Relaxed structures from a DFT study of Mn in place of Ti at the head-to-tail 90° domain wall on (101) in tetragonal PbTiO3

They can include metastable forms and reference structures, such as a clean host or a free molecule. Learned potentials proposed many of the starting structures, and made any amorphous part.

The defect with the wall at one place (MnO156Pb52Ti51, net moment 3 μB), relaxed in r2SCAN+rVV10:
260
Lattice="5.7218 7.7498 0 -5.7218 7.7498 0 3.1135 -0.0001 37.0891" pbc="T T T"
O 1.341 1.938 0.396
O 1.341 5.813 0.396
O 1.341 9.688 0.396
O 1.342 13.563 0.396
O -1.509 5.813 0.453
O 4.213 5.813 0.454
O -1.509 9.688 0.454
O 4.213 9.688 0.454
O -0.06 3.876 1.822
O -0.06 7.75 1.822
O 5.662 7.75 1.822
O -0.06 11.625 1.822
Ti -0.254 1.938 2.08
Ti -0.254 5.813 2.08
Ti -0.254 9.688 2.08
Ti -0.254 13.563 2.08
Pb 2.506 3.875 2.21
Pb -3.216 7.75 2.21
Pb 2.506 7.75 2.21
Pb 2.506 11.625 2.21
O 1.288 1.938 3.258
O -1.573 5.813 3.272
O 1.287 5.813 3.259
O 4.149 5.813 3.273
O -1.573 9.688 3.272
O 1.287 9.688 3.258
O 4.149 9.688 3.272
O 1.288 13.563 3.258
O 2.603 3.875 4.677
O -3.119 7.75 4.677
O 2.603 7.75 4.677
O 2.603 11.625 4.677
Ti -3.37 5.812 4.946
Ti 2.351 5.812 4.946
Ti -3.37 9.687 4.946
Ti 2.352 9.687 4.946
Pb -0.627 3.875 5.058
Pb -0.627 7.75 5.058
Pb 5.095 7.75 5.058
Pb -0.627 11.625 5.058
O 1.044 1.937 6.125
O -1.81 5.812 6.12
O 1.044 5.812 6.125
O 3.912 5.812 6.12
O -1.81 9.687 6.119
O 1.044 9.687 6.125
O 3.912 9.687 6.119
O 1.044 13.562 6.125
O -0.504 3.875 7.545
O -0.504 7.749 7.545
O 5.218 7.75 7.545
O -0.504 11.624 7.545
Ti -0.763 1.937 7.806
Ti -0.762 5.812 7.806
Ti -0.763 9.687 7.806
Ti -0.763 13.562 7.806
Pb 1.98 3.875 7.928
Pb -3.742 7.749 7.927
Pb 1.98 7.749 7.928
Pb 1.98 11.625 7.927
O 0.806 1.937 8.979
O -2.067 5.812 8.989
O 0.806 5.812 8.98
O 3.655 5.812 8.989
O -2.068 9.687 8.988
O 0.806 9.687 8.979
O 3.654 9.687 8.988
O 0.806 13.562 8.98
O 2.108 3.874 10.407
O -3.615 7.749 10.406
O 2.108 7.75 10.407
O 2.107 11.625 10.406
Ti 1.851 1.937 10.668
Ti 1.851 5.812 10.67
Ti 1.851 9.687 10.668
Ti 1.851 13.562 10.669
Pb -1.129 3.876 10.786
Pb -1.129 7.748 10.786
Pb 4.592 7.749 10.788
Pb -1.129 11.625 10.788
O 0.544 1.938 11.849
O -2.303 5.812 11.843
O 3.419 5.812 11.842
O -2.301 9.685 11.839
O 0.544 9.686 11.849
O 3.421 9.689 11.839
O 0.543 13.562 11.85
O 0.545 5.812 11.852
O -0.998 3.878 13.267
O -0.998 7.746 13.267
O 4.719 7.751 13.268
O -1.002 11.623 13.268
Ti -1.249 5.812 13.532
Ti 4.472 5.812 13.534
Ti -1.246 9.684 13.528
Ti 4.476 9.69 13.528
Pb 1.492 3.873 13.643
Pb -4.234 7.748 13.644
Pb 1.492 7.752 13.643
Pb 1.488 11.627 13.644
O 0.319 1.943 14.696
O -2.567 5.812 14.71
O 0.318 5.812 14.714
O 3.157 5.812 14.716
O -2.564 9.681 14.705
O 0.319 9.681 14.696
O 3.157 9.693 14.705
O 0.311 13.562 14.704
O 1.643 3.88 16.116
O -4.101 7.746 16.115
O 1.644 7.745 16.117
O 1.621 11.629 16.114
Ti 1.448 1.938 16.387
Ti 1.449 5.813 16.382
Ti 1.448 9.688 16.387
Ti 1.427 13.563 16.4
Pb 4.204 3.858 16.469
Pb -1.538 7.746 16.483
Pb 4.203 7.768 16.469
Pb 4.184 11.629 16.483
O -2.773 5.813 17.522
O -2.747 9.693 17.512
O 2.975 9.683 17.513
O 0.089 1.929 17.569
O 0.101 5.812 17.573
O 3 5.812 17.559
O 0.089 9.697 17.569
O 0.061 13.563 17.602
O 4.346 3.907 18.936
O 4.345 7.719 18.935
O -1.351 7.752 18.939
O 4.37 11.624 18.939
Mn 4.439 5.813 19.07
Ti -1.2 5.813 19.21
Ti -1.218 9.677 19.196
Ti 4.504 9.699 19.196
Pb 1.779 3.88 19.312
Pb 1.778 7.747 19.312
Pb 1.65 11.675 19.336
Pb 1.65 15.451 19.336
O 3.017 5.813 20.311
O 5.759 5.813 20.292
O 2.99 1.934 20.365
O 0.138 5.813 20.386
O 0.121 9.71 20.379
O 2.99 9.692 20.365
O 5.843 9.665 20.379
O 2.983 13.563 20.372
O 1.687 3.874 21.768
O 7.391 7.734 21.772
O 1.687 7.753 21.769
O 1.669 11.643 21.773
Ti 1.929 1.932 22.046
Ti 1.928 5.814 22.03
Ti 1.929 9.695 22.046
Pb 4.898 7.702 22.098
Pb -0.824 11.675 22.098
Ti 1.964 13.563 22.081
Pb -0.8 3.856 22.163
Pb -0.8 7.771 22.163
O 3.236 1.924 23.222
O 0.399 5.813 23.22
O 3.249 5.814 23.195
O 6.098 5.814 23.204
O 0.375 9.686 23.214
O 3.236 9.703 23.222
O 6.097 9.691 23.213
O 3.266 13.563 23.248
O 4.792 3.88 24.637
O 4.792 7.747 24.637
O -0.918 7.752 24.644
O 4.803 11.625 24.644
Ti -0.661 5.814 24.907
Ti 5.058 5.814 24.901
Ti -0.662 9.702 24.895
Ti 5.06 9.676 24.895
Pb 2.315 3.875 25.02
Pb -3.402 7.762 25.038
Pb 2.315 7.753 25.02
Pb 2.32 11.616 25.038
O 3.49 1.939 26.075
O 0.644 5.814 26.089
O 3.487 5.814 26.069
O 6.362 5.814 26.082
O 0.642 9.699 26.08
O 3.49 9.688 26.075
O 6.364 9.679 26.08
O 3.5 13.564 26.086
O 2.192 3.876 27.501
O 2.193 7.752 27.501
O 7.919 7.751 27.509
O 2.197 11.626 27.509
Ti 2.456 1.941 27.768
Ti 2.451 5.814 27.762
Ti 2.456 9.687 27.768
Ti 2.459 13.564 27.77
Pb -0.288 3.875 27.882
Pb -0.288 7.753 27.882
Pb 5.434 7.75 27.886
Pb -0.288 11.628 27.886
O 3.762 1.942 28.948
O 0.886 5.814 28.937
O 3.758 5.814 28.942
O 6.609 5.814 28.939
O 0.887 9.689 28.938
O 3.761 9.686 28.948
O 6.609 9.689 28.938
O 3.762 13.564 28.953
O 5.311 3.877 30.367
O -0.411 7.752 30.366
O 5.311 7.751 30.367
O 5.31 11.626 30.366
Ti -0.154 5.814 30.627
Ti 5.57 5.814 30.629
Ti -0.153 9.689 30.629
Ti 5.569 9.689 30.629
Pb 2.828 3.878 30.747
Pb -2.893 7.752 30.748
Pb 2.828 7.75 30.747
Pb 2.829 11.626 30.748
O 4.001 1.939 31.802
O 1.155 5.814 31.806
O 4.001 5.814 31.8
O 6.878 5.814 31.809
O 1.156 9.689 31.808
O 4.001 9.689 31.802
O 6.878 9.689 31.808
O 4.001 13.564 31.802
O 2.701 3.877 33.228
O 2.701 7.751 33.228
O 8.423 7.751 33.228
O 2.701 11.626 33.229
Ti 2.945 1.939 33.491
Ti 2.945 5.814 33.491
Ti 2.945 9.688 33.491
Ti 2.946 13.564 33.491
Pb 0.211 3.876 33.601
Pb 0.211 7.751 33.601
Pb 5.933 7.751 33.602
Pb 0.211 11.626 33.602
O 4.261 1.939 34.675
O 1.383 5.814 34.658
O 4.261 5.814 34.674
O 7.105 5.814 34.659
O 1.383 9.688 34.658
O 4.261 9.688 34.675
O 7.105 9.689 34.658
O 4.261 13.563 34.675
O 5.787 3.876 36.07
O 0.065 7.751 36.07
O 5.787 7.751 36.07
O 5.787 11.626 36.07
Ti 0.243 5.813 36.349
Ti 5.965 5.813 36.349
Ti 0.243 9.688 36.349
Ti 5.965 9.688 36.349
Pb 3.221 3.876 36.434
Pb -2.501 7.75 36.434
Pb 3.221 7.75 36.434
Pb 3.221 11.625 36.434
